Relaxed structures from a DFT study of Si at the (10-13)[1-210] symmetric tilt grain boundary in hcp Ru

They can include metastable forms and reference structures, such as a clean host or a free molecule. Learned potentials proposed many of the starting structures, and made any amorphous part.

A periodic cell (Ru131Si), relaxed in r2SCAN with the first 18 atoms held:
132
Lattice="8.1123 0 0 4.0562 8.2173 0 0 0 26.9493" pbc="T T T"
Ru 2.028 3.546 0
Ru 4.732 3.546 0
Ru 7.436 3.546 0
Ru 4.732 7.315 0
Ru 7.436 7.315 0
Ru 10.14 7.315 0
Ru 2.028 1.068 1.256
Ru 4.732 1.068 1.256
Ru 7.436 1.068 1.256
Ru 3.38 5.482 1.331
Ru 6.084 5.482 1.331
Ru 8.788 5.482 1.331
Ru 3.38 5.482 25.618
Ru 6.084 5.482 25.618
Ru 8.788 5.482 25.618
Ru 2.028 1.068 25.694
Ru 4.732 1.068 25.694
Ru 7.436 1.068 25.694
Ru 3.378 3.083 2.324
Ru 6.081 3.08 2.325
Ru 8.786 3.08 2.325
Ru 4.732 7.54 2.62
Ru 7.436 7.539 2.621
Ru 10.141 7.54 2.62
Ru 4.73 5.101 3.574
Ru 7.435 5.101 3.576
Ru 10.141 5.101 3.574
Ru 2.028 1.346 3.843
Ru 4.732 1.346 3.842
Ru 7.436 1.344 3.845
Ru 6.082 7.106 4.82
Ru 8.787 7.106 4.821
Ru 11.491 7.104 4.822
Ru 3.38 3.333 5.017
Ru 6.085 3.341 5.002
Ru 8.788 3.342 5.001
Ru 0.675 0.893 6.044
Ru 3.379 0.896 6.045
Ru 6.083 0.893 6.044
Ru 4.733 5.336 6.231
Ru 7.436 5.334 6.234
Ru 10.139 5.336 6.231
Ru 2.028 2.901 7.25
Ru 4.732 2.901 7.25
Ru 7.436 2.899 7.248
Ru 6.084 7.332 7.441
Ru 8.791 7.333 7.442
Ru 11.493 7.328 7.454
Ru 3.38 4.885 8.484
Ru 6.085 4.893 8.481
Ru 8.786 4.894 8.481
Ru 0.68 1.125 8.657
Ru 3.381 1.127 8.678
Ru 6.083 1.123 8.657
Ru 4.735 6.889 9.641
Ru 10.137 6.889 9.641
Ru 7.437 6.909 9.664
Ru 2.022 3.138 9.899
Ru 4.74 3.138 9.899
Ru 7.437 3.134 9.909
Ru 2.032 0.686 10.859
Ru 4.73 0.685 10.859
Ru 7.437 0.698 10.853
Ru 3.382 5.135 11.162
Ru 6.071 5.143 11.159
Ru 8.804 5.144 11.16
Ru 3.379 2.72 12.145
Ru 6.087 2.737 12.144
Ru 8.784 2.738 12.144
Ru 4.693 7.144 12.222
Si 7.438 7.075 12.207
Ru 10.185 7.142 12.222
Ru 2.016 0.905 13.482
Ru 4.745 0.905 13.482
Ru 7.436 0.901 13.469
Ru 4.723 4.669 13.481
Ru 7.434 4.673 13.495
Ru 10.145 4.669 13.482
Ru 4.724 7.135 14.73
Ru 7.437 7.133 14.661
Ru 10.148 7.135 14.729
Ru 3.38 2.724 14.803
Ru 6.077 2.717 14.794
Ru 8.795 2.717 14.794
Ru 3.381 5.123 15.803
Ru 6.084 5.126 15.79
Ru 8.79 5.126 15.79
Ru 2.029 0.666 16.08
Ru 4.731 0.666 16.08
Ru 7.436 0.674 16.091
Ru 7.437 3.112 17.039
Ru 2.028 3.111 17.05
Ru 4.732 3.11 17.05
Ru 4.734 6.874 17.313
Ru 7.436 6.877 17.283
Ru 10.138 6.874 17.313
Ru 0.679 1.111 18.288
Ru 3.38 1.113 18.285
Ru 6.081 1.112 18.288
Ru 3.379 4.874 18.475
Ru 6.086 4.873 18.466
Ru 8.784 4.872 18.466
Ru 6.088 7.318 19.497
Ru 8.785 7.318 19.497
Ru 11.493 7.318 19.501
Ru 2.027 2.885 19.698
Ru 4.733 2.885 19.699
Ru 7.436 2.886 19.701
Ru 4.733 5.325 20.719
Ru 7.436 5.323 20.715
Ru 10.139 5.325 20.718
Ru 0.675 0.885 20.913
Ru 3.379 0.887 20.912
Ru 6.083 0.885 20.913
Ru 3.381 3.334 21.946
Ru 6.085 3.333 21.947
Ru 8.789 3.333 21.946
Ru 6.084 7.098 22.124
Ru 8.787 7.097 22.124
Ru 11.491 7.097 22.127
Ru 2.028 1.337 23.106
Ru 4.732 1.338 23.107
Ru 7.436 1.338 23.107
Ru 4.732 5.094 23.373
Ru 7.435 5.095 23.373
Ru 10.139 5.094 23.373
Ru 4.732 7.537 24.33
Ru 7.436 7.535 24.328
Ru 10.14 7.536 24.33
Ru 3.378 3.079 24.626
Ru 6.082 3.079 24.626
Ru 8.786 3.079 24.625

A periodic cell (Ru131Si), relaxed in r2SCAN with the first 18 atoms held:
132
Lattice="8.1123 0 0 4.0562 8.2173 0 0 0 26.9493" pbc="T T T"
Ru 2.028 3.546 0
Ru 4.732 3.546 0
Ru 7.436 3.546 0
Ru 4.732 7.315 0
Ru 7.436 7.315 0
Ru 10.14 7.315 0
Ru 2.028 1.068 1.256
Ru 4.732 1.068 1.256
Ru 7.436 1.068 1.256
Ru 3.38 5.482 1.331
Ru 6.084 5.482 1.331
Ru 8.788 5.482 1.331
Ru 3.38 5.482 25.618
Ru 6.084 5.482 25.618
Ru 8.788 5.482 25.618
Ru 2.028 1.068 25.694
Ru 4.732 1.068 25.694
Ru 7.436 1.068 25.694
Ru 3.378 3.08 2.325
Ru 6.082 3.079 2.326
Ru 8.786 3.079 2.325
Ru 4.733 7.538 2.62
Ru 7.436 7.538 2.62
Ru 10.141 7.537 2.62
Ru 4.731 5.098 3.576
Ru 7.436 5.098 3.577
Ru 10.14 5.098 3.577
Ru 2.029 1.341 3.843
Ru 4.733 1.342 3.843
Ru 7.437 1.342 3.844
Ru 6.084 7.102 4.823
Ru 8.788 7.103 4.82
Ru 11.491 7.103 4.82
Ru 3.381 3.338 5.004
Ru 6.085 3.338 5.003
Ru 8.789 3.339 5.004
Ru 0.675 0.893 6.037
Ru 3.381 0.893 6.037
Ru 6.083 0.891 6.04
Ru 4.733 5.329 6.232
Ru 7.438 5.328 6.232
Ru 10.142 5.325 6.241
Ru 2.028 2.893 7.252
Ru 4.733 2.887 7.255
Ru 7.437 2.887 7.255
Ru 6.086 7.33 7.446
Ru 8.789 7.328 7.446
Ru 11.495 7.328 7.446
Ru 3.381 4.886 8.479
Ru 6.085 4.886 8.479
Ru 8.789 4.886 8.479
Ru 0.679 1.122 8.665
Ru 3.381 1.122 8.664
Ru 6.087 1.112 8.669
Ru 4.737 6.887 9.639
Ru 7.434 6.887 9.639
Ru 10.142 6.875 9.644
Ru 2.03 3.116 9.91
Ru 4.734 3.125 9.895
Ru 7.438 3.126 9.895
Ru 2.03 0.69 10.91
Ru 4.732 0.684 10.86
Ru 7.439 0.684 10.86
Ru 3.395 5.147 11.16
Ru 8.779 5.147 11.16
Ru 6.087 5.153 11.156
Ru 3.372 2.736 12.14
Ru 8.798 2.737 12.14
Ru 6.085 2.751 12.14
Ru 4.717 7.14 12.248
Ru 7.456 7.139 12.248
Ru 10.143 7.15 12.217
Si 2.031 0.936 13.475
Ru 4.808 0.896 13.475
Ru 7.367 0.898 13.475
Ru 4.726 4.662 13.475
Ru 7.439 4.661 13.475
Ru 10.139 4.663 13.475
Ru 4.716 7.14 14.702
Ru 7.454 7.14 14.702
Ru 10.141 7.152 14.733
Ru 3.372 2.735 14.809
Ru 6.085 2.749 14.81
Ru 8.798 2.737 14.809
Ru 3.395 5.146 15.789
Ru 8.777 5.147 15.788
Ru 6.086 5.152 15.794
Ru 2.029 0.691 16.04
Ru 4.731 0.684 16.09
Ru 7.438 0.684 16.09
Ru 2.029 3.117 17.039
Ru 4.733 3.126 17.055
Ru 7.437 3.125 17.054
Ru 4.736 6.886 17.311
Ru 7.433 6.886 17.311
Ru 10.141 6.873 17.305
Ru 0.677 1.121 18.285
Ru 3.38 1.122 18.285
Ru 6.085 1.113 18.28
Ru 3.379 4.886 18.471
Ru 6.084 4.886 18.472
Ru 8.788 4.886 18.471
Ru 6.085 7.331 19.504
Ru 8.788 7.329 19.503
Ru 11.495 7.329 19.503
Ru 2.028 2.893 19.697
Ru 4.732 2.886 19.694
Ru 7.437 2.887 19.695
Ru 4.732 5.329 20.718
Ru 7.437 5.329 20.718
Ru 10.141 5.324 20.709
Ru 0.675 0.893 20.913
Ru 3.38 0.894 20.913
Ru 6.083 0.891 20.91
Ru 3.381 3.339 21.945
Ru 6.085 3.339 21.946
Ru 8.789 3.339 21.945
Ru 6.084 7.101 22.127
Ru 8.789 7.103 22.13
Ru 11.491 7.103 22.13
Ru 2.028 1.341 23.107
Ru 4.732 1.343 23.107
Ru 7.437 1.343 23.107
Ru 4.731 5.098 23.373
Ru 7.436 5.099 23.373
Ru 10.14 5.098 23.374
Ru 4.732 7.538 24.329
Ru 7.436 7.538 24.329
Ru 10.141 7.538 24.329
Ru 3.378 3.08 24.625
Ru 6.082 3.079 24.623
Ru 8.786 3.08 24.625

A periodic cell (Ru131Si), relaxed in r2SCAN with the first 18 atoms held:
132
Lattice="8.1123 0 0 4.0562 8.2173 0 0 0 26.9493" pbc="T T T"
Ru 2.028 3.546 0
Ru 4.732 3.546 0
Ru 7.436 3.546 0
Ru 4.732 7.315 0
Ru 7.436 7.315 0
Ru 10.14 7.315 0
Ru 2.028 1.068 1.256
Ru 4.732 1.068 1.256
Ru 7.436 1.068 1.256
Ru 3.38 5.482 1.331
Ru 6.084 5.482 1.331
Ru 8.788 5.482 1.331
Ru 3.38 5.482 25.618
Ru 6.084 5.482 25.618
Ru 8.788 5.482 25.618
Ru 2.028 1.068 25.694
Ru 4.732 1.068 25.694
Ru 7.436 1.068 25.694
Ru 3.379 3.079 2.322
Ru 6.082 3.079 2.322
Ru 8.786 3.079 2.322
Ru 4.732 7.538 2.618
Ru 7.436 7.538 2.618
Ru 10.141 7.533 2.624
Ru 4.731 5.095 3.58
Ru 7.437 5.095 3.58
Ru 10.14 5.099 3.577
Ru 2.028 1.34 3.841
Ru 4.732 1.342 3.838
Ru 7.436 1.343 3.838
Ru 6.083 7.101 4.817
Ru 8.789 7.101 4.822
Ru 11.49 7.101 4.822
Ru 3.383 3.336 4.998
Ru 6.085 3.335 5.003
Ru 8.786 3.336 4.998
Ru 0.676 0.891 6.03
Ru 3.378 0.892 6.03
Ru 6.084 0.888 6.035
Ru 4.733 5.327 6.227
Ru 7.435 5.327 6.227
Ru 10.141 5.321 6.251
Ru 2.029 2.9 7.237
Ru 4.736 2.89 7.24
Ru 7.433 2.89 7.241
Ru 6.085 7.327 7.443
Ru 8.78 7.338 7.447
Ru 11.503 7.336 7.447
Ru 3.371 4.873 8.473
Ru 6.084 4.881 8.473
Ru 8.797 4.877 8.472
Ru 0.667 1.118 8.656
Ru 3.392 1.118 8.656
Ru 6.086 1.116 8.658
Ru 4.734 6.877 9.635
Ru 7.434 6.877 9.635
Ru 10.14 6.881 9.634
Si 2.026 3.131 9.886
Ru 4.758 3.108 9.894
Ru 7.413 3.109 9.894
Ru 2.029 0.699 10.878
Ru 4.735 0.674 10.858
Ru 7.435 0.674 10.858
Ru 6.086 5.14 11.149
Ru 3.375 5.159 11.16
Ru 8.798 5.156 11.159
Ru 3.361 2.732 12.14
Ru 6.084 2.742 12.148
Ru 8.807 2.731 12.143
Ru 4.725 7.13 12.217
Ru 7.447 7.13 12.217
Ru 10.142 7.146 12.222
Ru 2.028 0.933 13.46
Ru 4.738 0.907 13.481
Ru 7.432 0.906 13.482
Ru 4.731 4.674 13.482
Ru 7.433 4.674 13.481
Ru 10.138 4.675 13.485
Ru 4.725 7.145 14.727
Ru 7.445 7.144 14.726
Ru 10.14 7.158 14.733
Ru 3.385 2.735 14.807
Ru 6.084 2.736 14.803
Ru 8.783 2.735 14.807
Ru 3.385 5.137 15.793
Ru 6.085 5.139 15.795
Ru 8.786 5.137 15.793
Ru 2.028 0.669 16.087
Ru 4.731 0.682 16.092
Ru 7.438 0.682 16.092
Ru 2.028 3.112 17.036
Ru 4.731 3.123 17.053
Ru 7.438 3.123 17.054
Ru 4.732 6.877 17.313
Ru 7.436 6.877 17.312
Ru 10.14 6.877 17.314
Ru 0.678 1.117 18.293
Ru 3.379 1.117 18.293
Ru 6.084 1.117 18.293
Ru 3.378 4.882 18.476
Ru 6.083 4.882 18.475
Ru 8.789 4.882 18.476
Ru 6.085 7.326 19.504
Ru 8.788 7.327 19.506
Ru 11.494 7.327 19.505
Ru 2.028 2.891 19.7
Ru 4.731 2.89 19.701
Ru 7.437 2.89 19.702
Ru 4.732 5.328 20.721
Ru 7.436 5.328 20.721
Ru 10.14 5.328 20.72
Ru 0.675 0.892 20.917
Ru 3.379 0.892 20.917
Ru 6.083 0.891 20.917
Ru 3.381 3.337 21.948
Ru 6.085 3.336 21.947
Ru 8.789 3.337 21.948
Ru 6.083 7.1 22.129
Ru 8.788 7.101 22.13
Ru 11.492 7.101 22.13
Ru 2.028 1.34 23.109
Ru 4.732 1.341 23.109
Ru 7.436 1.34 23.109
Ru 4.731 5.096 23.374
Ru 7.435 5.096 23.374
Ru 10.14 5.096 23.374
Ru 4.732 7.537 24.331
Ru 7.436 7.537 24.331
Ru 10.14 7.537 24.331
Ru 3.378 3.079 24.626
Ru 6.082 3.079 24.625
Ru 8.787 3.079 24.627

A periodic cell (Ru131Si), relaxed in r2SCAN with the first 18 atoms held:
132
Lattice="8.1123 0 0 4.0562 8.2173 0 0 0 26.9493" pbc="T T T"
Ru 2.028 3.546 0
Ru 4.732 3.546 0
Ru 7.436 3.546 0
Ru 4.732 7.315 0
Ru 7.436 7.315 0
Ru 10.14 7.315 0
Ru 2.028 1.068 1.256
Ru 4.732 1.068 1.256
Ru 7.436 1.068 1.256
Ru 3.38 5.482 1.331
Ru 6.084 5.482 1.331
Ru 8.788 5.482 1.331
Ru 3.38 5.482 25.618
Ru 6.084 5.482 25.618
Ru 8.788 5.482 25.618
Ru 2.028 1.068 25.694
Ru 4.732 1.068 25.694
Ru 7.436 1.068 25.694
Ru 3.377 3.08 2.323
Ru 6.083 3.08 2.322
Ru 8.786 3.08 2.323
Ru 4.732 7.538 2.618
Ru 7.437 7.537 2.617
Ru 10.14 7.538 2.617
Ru 4.732 5.096 3.574
Ru 7.437 5.098 3.573
Ru 10.138 5.098 3.573
Ru 2.029 1.338 3.84
Ru 4.732 1.343 3.836
Ru 7.436 1.339 3.84
Ru 6.085 7.102 4.817
Ru 8.788 7.095 4.828
Ru 11.49 7.102 4.817
Ru 3.381 3.335 4.997
Ru 6.085 3.336 4.998
Ru 8.789 3.331 5.011
Ru 0.675 0.887 6.035
Ru 3.379 0.891 6.03
Ru 6.084 0.891 6.03
Ru 4.733 5.329 6.223
Ru 7.438 5.325 6.232
Ru 10.14 5.325 6.231
Ru 2.03 2.89 7.244
Ru 4.733 2.889 7.248
Ru 7.437 2.89 7.244
Ru 6.088 7.318 7.445
Ru 8.79 7.323 7.444
Ru 11.492 7.318 7.446
Ru 3.38 4.882 8.468
Ru 6.085 4.883 8.468
Ru 8.789 4.869 8.492
Ru 3.383 1.115 8.65
Ru 6.085 1.115 8.65
Ru 0.678 1.114 8.651
Ru 4.733 6.871 9.636
Ru 7.426 6.889 9.638
Ru 10.151 6.889 9.638
Ru 2.019 3.123 9.902
Ru 4.734 3.125 9.891
Ru 7.448 3.122 9.904
Ru 2.023 0.669 10.849
Ru 7.443 0.668 10.849
Ru 4.733 0.688 10.852
Ru 8.79 5.127 11.124
Ru 3.379 5.136 11.152
Ru 6.09 5.136 11.152
Ru 3.404 2.741 12.147
Ru 6.061 2.742 12.148
Si 8.789 2.729 12.161
Ru 4.735 7.138 12.223
Ru 7.446 7.144 12.212
Ru 10.134 7.144 12.212
Ru 2.035 0.88 13.477
Ru 4.734 0.889 13.471
Ru 7.432 0.879 13.477
Ru 4.73 4.676 13.474
Ru 7.431 4.666 13.486
Ru 10.141 4.665 13.486
Ru 4.732 7.171 14.742
Ru 7.415 7.168 14.723
Ru 10.162 7.168 14.723
Ru 3.379 2.732 14.806
Ru 6.085 2.732 14.806
Ru 8.788 2.748 14.807
Ru 3.381 5.139 15.803
Ru 6.087 5.138 15.803
Ru 8.789 5.137 15.783
Ru 2.026 0.694 16.1
Ru 4.732 0.675 16.092
Ru 7.439 0.694 16.1
Ru 2.027 3.132 17.049
Ru 4.732 3.12 17.042
Ru 7.438 3.132 17.049
Ru 4.732 6.881 17.318
Ru 7.439 6.88 17.308
Ru 10.137 6.88 17.308
Ru 0.677 1.12 18.297
Ru 3.382 1.121 18.296
Ru 6.084 1.122 18.296
Ru 3.38 4.881 18.471
Ru 6.082 4.881 18.471
Ru 8.787 4.889 18.477
Ru 6.085 7.329 19.508
Ru 8.789 7.326 19.501
Ru 11.492 7.329 19.507
Ru 2.028 2.893 19.704
Ru 4.732 2.892 19.701
Ru 7.436 2.893 19.704
Ru 4.732 5.331 20.72
Ru 7.435 5.331 20.722
Ru 10.141 5.332 20.722
Ru 0.675 0.893 20.918
Ru 3.379 0.895 20.918
Ru 6.083 0.894 20.919
Ru 3.381 3.339 21.948
Ru 6.085 3.339 21.948
Ru 8.789 3.338 21.949
Ru 6.084 7.103 22.131
Ru 8.788 7.104 22.131
Ru 11.492 7.103 22.13
Ru 2.028 1.342 23.11
Ru 4.732 1.341 23.108
Ru 7.436 1.343 23.11
Ru 4.732 5.098 23.374
Ru 7.436 5.098 23.374
Ru 10.14 5.098 23.374
Ru 4.732 7.538 24.331
Ru 7.436 7.538 24.331
Ru 10.14 7.538 24.331
Ru 3.378 3.08 24.627
Ru 6.082 3.08 24.627
Ru 8.787 3.079 24.626

A periodic cell (Ru131Si), relaxed in r2SCAN with the first 18 atoms held:
132
Lattice="8.1123 0 0 4.0562 8.2173 0 0 0 26.9493" pbc="T T T"
Ru 2.028 3.546 0
Ru 4.732 3.546 0
Ru 7.436 3.546 0
Ru 4.732 7.315 0
Ru 7.436 7.315 0
Ru 10.14 7.315 0
Ru 2.028 1.068 1.256
Ru 4.732 1.068 1.256
Ru 7.436 1.068 1.256
Ru 3.38 5.482 1.331
Ru 6.084 5.482 1.331
Ru 8.788 5.482 1.331
Ru 3.38 5.482 25.618
Ru 6.084 5.482 25.618
Ru 8.788 5.482 25.618
Ru 2.028 1.068 25.694
Ru 4.732 1.068 25.694
Ru 7.436 1.068 25.694
Ru 3.378 3.083 2.319
Ru 6.082 3.083 2.318
Ru 8.787 3.081 2.323
Ru 4.732 7.539 2.62
Ru 7.437 7.54 2.618
Ru 10.14 7.54 2.618
Ru 4.731 5.098 3.575
Ru 7.434 5.099 3.572
Ru 10.141 5.099 3.573
Ru 2.028 1.345 3.838
Ru 4.733 1.336 3.848
Ru 7.437 1.345 3.839
Ru 6.085 7.102 4.826
Ru 8.787 7.105 4.823
Ru 11.49 7.103 4.825
Ru 3.381 3.34 4.998
Ru 6.084 3.341 4.998
Ru 8.789 3.341 5
Ru 0.676 0.898 6.031
Ru 3.381 0.898 6.035
Ru 6.084 0.898 6.035
Ru 4.733 5.333 6.228
Ru 7.436 5.334 6.223
Ru 10.142 5.334 6.224
Ru 2.027 2.897 7.246
Ru 4.733 2.893 7.248
Ru 7.438 2.897 7.245
Ru 6.081 7.332 7.44
Ru 11.498 7.331 7.44
Ru 8.79 7.325 7.453
Ru 3.383 4.887 8.469
Ru 6.082 4.886 8.469
Ru 8.789 4.908 8.471
Ru 0.678 1.122 8.659
Ru 3.374 1.135 8.659
Ru 6.094 1.134 8.659
Ru 4.733 6.881 9.632
Ru 7.44 6.884 9.618
Ru 10.138 6.882 9.621
Ru 2.039 3.133 9.909
Ru 4.733 3.123 9.898
Ru 7.427 3.132 9.909
Ru 2.026 0.686 10.855
Ru 4.733 0.681 10.853
Ru 7.439 0.686 10.856
Ru 3.407 5.122 11.149
Ru 6.063 5.122 11.149
Si 8.789 5.105 11.163
Ru 3.382 2.725 12.147
Ru 6.081 2.725 12.148
Ru 8.788 2.746 12.158
Ru 4.735 7.15 12.216
Ru 7.448 7.135 12.212
Ru 10.134 7.137 12.213
Ru 2.046 0.863 13.463
Ru 4.734 0.881 13.47
Ru 7.42 0.863 13.463
Ru 4.729 4.669 13.475
Ru 7.42 4.68 13.507
Ru 10.151 4.68 13.506
Ru 4.732 7.143 14.732
Ru 7.43 7.14 14.735
Ru 10.146 7.14 14.736
Ru 3.383 2.72 14.811
Ru 6.082 2.72 14.812
Ru 8.788 2.735 14.793
Ru 3.377 5.121 15.79
Ru 6.089 5.122 15.79
Ru 8.79 5.125 15.806
Ru 2.027 0.673 16.094
Ru 4.732 0.673 16.096
Ru 7.437 0.674 16.094
Ru 2.029 3.112 17.049
Ru 7.436 3.112 17.049
Ru 4.732 3.113 17.051
Ru 4.731 6.861 17.311
Ru 7.437 6.87 17.319
Ru 10.14 6.871 17.32
Ru 0.676 1.11 18.296
Ru 3.379 1.11 18.295
Ru 6.085 1.11 18.295
Ru 3.379 4.876 18.479
Ru 6.083 4.875 18.479
Ru 8.787 4.873 18.474
Ru 6.084 7.319 19.506
Ru 8.789 7.321 19.513
Ru 11.493 7.319 19.506
Ru 2.027 2.883 19.703
Ru 4.732 2.882 19.703
Ru 7.436 2.883 19.703
Ru 4.732 5.322 20.721
Ru 7.436 5.324 20.722
Ru 10.14 5.323 20.722
Ru 0.675 0.886 20.917
Ru 3.379 0.887 20.918
Ru 6.084 0.887 20.918
Ru 3.38 3.333 21.949
Ru 6.085 3.333 21.949
Ru 8.789 3.334 21.949
Ru 6.083 7.097 22.131
Ru 8.788 7.097 22.129
Ru 11.492 7.098 22.131
Ru 2.028 1.337 23.109
Ru 4.733 1.34 23.111
Ru 7.436 1.337 23.109
Ru 4.731 5.094 23.375
Ru 7.436 5.094 23.375
Ru 10.14 5.094 23.375
Ru 4.732 7.536 24.331
Ru 7.436 7.536 24.331
Ru 10.14 7.535 24.331
Ru 3.378 3.079 24.626
Ru 6.082 3.079 24.627
Ru 8.787 3.078 24.627

A periodic cell (Ru131Si), relaxed in r2SCAN with the first 18 atoms held:
132
Lattice="8.1123 0 0 4.0562 8.2173 0 0 0 26.9493" pbc="T T T"
Ru 2.028 3.546 0
Ru 4.732 3.546 0
Ru 7.436 3.546 0
Ru 4.732 7.315 0
Ru 7.436 7.315 0
Ru 10.14 7.315 0
Ru 2.028 1.068 1.256
Ru 4.732 1.068 1.256
Ru 7.436 1.068 1.256
Ru 3.38 5.482 1.331
Ru 6.084 5.482 1.331
Ru 8.788 5.482 1.331
Ru 3.38 5.482 25.618
Ru 6.084 5.482 25.618
Ru 8.788 5.482 25.618
Ru 2.028 1.068 25.694
Ru 4.732 1.068 25.694
Ru 7.436 1.068 25.694
Ru 3.377 3.08 2.321
Ru 6.082 3.078 2.324
Ru 8.787 3.08 2.321
Ru 4.733 7.537 2.619
Ru 7.435 7.536 2.619
Ru 10.14 7.537 2.615
Ru 4.73 5.098 3.573
Ru 7.437 5.098 3.573
Ru 10.14 5.092 3.583
Ru 2.028 1.335 3.849
Ru 4.732 1.34 3.839
Ru 7.436 1.34 3.84
Ru 6.083 7.097 4.822
Ru 8.786 7.1 4.816
Ru 11.491 7.1 4.816
Ru 3.379 3.333 5.005
Ru 6.085 3.338 4.999
Ru 8.791 3.333 5.006
Ru 0.675 0.889 6.035
Ru 3.38 0.889 6.035
Ru 6.083 0.891 6.034
Ru 4.729 5.321 6.234
Ru 7.439 5.321 6.233
Ru 10.14 5.324 6.23
Ru 4.729 2.889 7.243
Ru 7.439 2.889 7.243
Ru 2.028 2.877 7.269
Ru 6.085 7.324 7.434
Ru 8.792 7.328 7.437
Ru 11.491 7.328 7.438
Ru 3.39 4.896 8.48
Ru 6.084 4.875 8.476
Ru 8.778 4.896 8.48
Ru 0.689 1.12 8.668
Ru 3.368 1.121 8.668
Ru 6.085 1.118 8.651
Ru 4.737 6.86 9.623
Ru 7.432 6.86 9.622
Ru 10.14 6.878 9.64
Ru 2.028 3.124 9.88
Ru 4.733 3.123 9.894
Ru 7.437 3.124 9.893
Si 2.03 0.706 10.879
Ru 4.752 0.695 10.866
Ru 7.418 0.696 10.866
Ru 6.086 5.137 11.147
Ru 3.382 5.139 11.153
Ru 8.788 5.138 11.153
Ru 3.394 2.737 12.142
Ru 6.084 2.736 12.139
Ru 8.773 2.738 12.142
Ru 4.756 7.159 12.195
Ru 7.413 7.158 12.196
Ru 10.142 7.15 12.227
Ru 2.03 0.893 13.492
Ru 4.735 0.904 13.484
Ru 7.437 0.902 13.484
Ru 4.717 4.678 13.461
Ru 7.449 4.677 13.462
Ru 10.138 4.683 13.475
Ru 10.142 7.15 14.732
Ru 4.742 7.163 14.723
Ru 7.428 7.163 14.723
Ru 3.382 2.745 14.805
Ru 6.085 2.749 14.802
Ru 8.788 2.744 14.805
Ru 3.381 5.144 15.8
Ru 6.086 5.147 15.788
Ru 8.792 5.144 15.801
Ru 2.028 0.693 16.081
Ru 4.736 0.687 16.094
Ru 7.434 0.687 16.094
Ru 2.029 3.132 17.046
Ru 4.733 3.127 17.046
Ru 7.437 3.127 17.045
Ru 4.732 6.882 17.306
Ru 7.437 6.882 17.306
Ru 10.14 6.883 17.315
Ru 0.677 1.12 18.291
Ru 3.381 1.121 18.291
Ru 6.085 1.122 18.293
Ru 3.381 4.886 18.474
Ru 6.084 4.886 18.471
Ru 8.787 4.886 18.474
Ru 6.085 7.33 19.501
Ru 8.788 7.331 19.506
Ru 11.496 7.331 19.506
Ru 2.028 2.894 19.702
Ru 4.733 2.895 19.702
Ru 7.437 2.895 19.702
Ru 4.732 5.333 20.72
Ru 7.437 5.332 20.72
Ru 10.14 5.333 20.721
Ru 0.676 0.896 20.914
Ru 3.379 0.896 20.914
Ru 6.083 0.895 20.916
Ru 3.381 3.34 21.948
Ru 6.085 3.34 21.948
Ru 8.789 3.34 21.948
Ru 6.084 7.104 22.128
Ru 8.787 7.104 22.129
Ru 11.492 7.104 22.129
Ru 2.028 1.342 23.107
Ru 4.732 1.343 23.109
Ru 7.437 1.343 23.109
Ru 4.732 5.099 23.374
Ru 7.436 5.099 23.374
Ru 10.14 5.099 23.374
Ru 4.732 7.538 24.33
Ru 7.436 7.539 24.33
Ru 10.14 7.539 24.329
Ru 3.378 3.08 24.627
Ru 6.082 3.08 24.626
Ru 8.787 3.081 24.627
